Relaxed structures: AgInCl4

Hydrostatic pressure was applied to AgInCl4. The atoms and the lattice relaxed at each pressure.

AgInCl4 (I-4), relaxed in PBEsol (our DFT code) (doubtful: two programs disagree under PBEsol):
{"group": "I-4", "cell": {"a": 5.722, "c": 11.125}, "sites": [["Ag", "2a", 0, 0, 0], ["Cl", "8g", 0.2297, 0.2484, 0.6271], ["In", "2d", 0, 0.5, 0.75]]}

AgInCl4 (I-4), relaxed in LDA (GPAW):
{"group": "I-4", "cell": {"a": 5.295, "c": 11.026}, "sites": [["Ag", "2a", 0, 0, 0], ["Cl", "8g", 0.218, 0.7652, 0.3718], ["In", "2d", 0, 0.5, 0.75]]}

AgInCl4 (I-4), relaxed in HSE06 (our DFT code) (doubtful: it relaxed to a cell whose proportions differ from the given one's by over 8%):
{"group": "I-4", "cell": {"a": 6.208, "c": 11.147}, "sites": [["Ag", "2a", 0, 0, 0], ["Cl", "8g", 0.221, 0.7245, 0.8713], ["In", "2d", 0, 0.5, 0.75]]}

AgInCl4 (I-4), at 1.5 GPa, relaxed in r2SCAN (our DFT code) (doubtful: two programs disagree under PBEsol):
{"group": "I-4", "cell": {"a": 5.358, "c": 11.264}, "sites": [["Ag", "2a", 0, 0, 0], ["Cl", "8g", 0.2178, 0.767, 0.3694], ["In", "2d", 0, 0.5, 0.75]]}

AgInCl4 (I-4), at 1.5 GPa, relaxed in PBEsol (our DFT code) (doubtful: two programs disagree under PBEsol):
{"group": "I-4", "cell": {"a": 5.313, "c": 11.038}, "sites": [["Ag", "2a", 0, 0, 0], ["Cl", "8g", 0.2153, 0.7651, 0.3713], ["In", "2d", 0, 0.5, 0.75]]}

AgInCl4 (I-4), at 1.5 GPa, relaxed in LDA (GPAW):
{"group": "I-4", "cell": {"a": 5.188, "c": 10.629}, "sites": [["Ag", "2a", 0, 0, 0], ["Cl", "8g", 0.2035, 0.7632, 0.3719], ["In", "2d", 0, 0.5, 0.75]]}

AgInCl4 (I-4), at 1.5 GPa, relaxed in HSE06 (our DFT code):
{"group": "I-4", "cell": {"a": 5.423, "c": 11.57}, "sites": [["Ag", "2a", 0, 0, 0], ["Cl", "8g", 0.2281, 0.7683, 0.3682], ["In", "2d", 0, 0.5, 0.75]]}

AgInCl4 (I-4), at 3 GPa, relaxed in r2SCAN (our DFT code):
{"group": "I-4", "cell": {"a": 5.292, "c": 10.791}, "sites": [["Ag", "2a", 0, 0, 0], ["Cl", "8g", 0.2063, 0.7662, 0.3701], ["In", "2d", 0, 0.5, 0.75]]}

AgInCl4 (I-4), at 3 GPa, relaxed in PBEsol (our DFT code):
{"group": "I-4", "cell": {"a": 5.234, "c": 10.59}, "sites": [["Ag", "2a", 0, 0, 0], ["Cl", "8g", 0.2025, 0.7638, 0.3717], ["In", "2d", 0, 0.5, 0.75]]}

AgInCl4 (I-4), at 3 GPa, relaxed in LDA (GPAW):
{"group": "I-4", "cell": {"a": 5.15, "c": 10.224}, "sites": [["Ag", "2a", 0, 0, 0], ["Cl", "8g", 0.1946, 0.7622, 0.3721], ["In", "2d", 0, 0.5, 0.75]]}

AgInCl4 (I-4), at 6 GPa, relaxed in r2SCAN (our DFT code):
{"group": "I-4", "cell": {"a": 5.309, "c": 9.732}, "sites": [["Ag", "2a", 0, 0, 0], ["Cl", "8g", 0.193, 0.7661, 0.3711], ["In", "2d", 0, 0.5, 0.75]]}

AgInCl4 (I-4), at 6 GPa, relaxed in PBEsol (our DFT code):
{"group": "I-4", "cell": {"a": 5.203, "c": 9.725}, "sites": [["Ag", "2a", 0, 0, 0], ["Cl", "8g", 0.188, 0.7625, 0.3722], ["In", "2d", 0, 0.5, 0.75]]}

AgInCl4 (I-4), at 6 GPa, relaxed in LDA (GPAW):
{"group": "I-4", "cell": {"a": 5.124, "c": 9.549}, "sites": [["Ag", "2a", 0, 0, 0], ["Cl", "8g", 0.1834, 0.7609, 0.3724], ["In", "2d", 0, 0.5, 0.75]]}

AgInCl4 (I-4), at 6 GPa, relaxed in HSE06 (our DFT code) (doubtful: it relaxed to a cell whose proportions differ from the given one's by over 8%):
{"group": "I-4", "cell": {"a": 5.219, "c": 10.372}, "sites": [["Ag", "2a", 0, 0, 0], ["Cl", "8g", 0.1974, 0.7656, 0.3702], ["In", "2d", 0, 0.5, 0.75]]}
